Relaxed crystal structures

TiRh5 (Cmmm), relaxed in r2SCAN:
{"group": "Cmmm", "cell": {"a": 3.801, "b": 11.494, "c": 3.817}, "sites": [["Ti", "2a", 0, 0, 0], ["Rh", "2c", 0.5, 0, 0.5], ["Rh", "4i", 0, 0.3361, 0], ["Rh", "4j", 0, 0.1674, 0.5]]}

TiRh5 (P4/mmm), relaxed in r2SCAN:
{"group": "P4/mmm", "cell": {"a": 3.808, "c": 11.491}, "sites": [["Ti", "2g", 0, 0, 0.1631], ["Rh", "2h", 0.5, 0.5, 0.1677], ["Rh", "2f", 0, 0.5, 0], ["Rh", "4i", 0, 0.5, 0.3348], ["Rh", "1b", 0, 0, 0.5], ["Rh", "1d", 0.5, 0.5, 0.5]]}
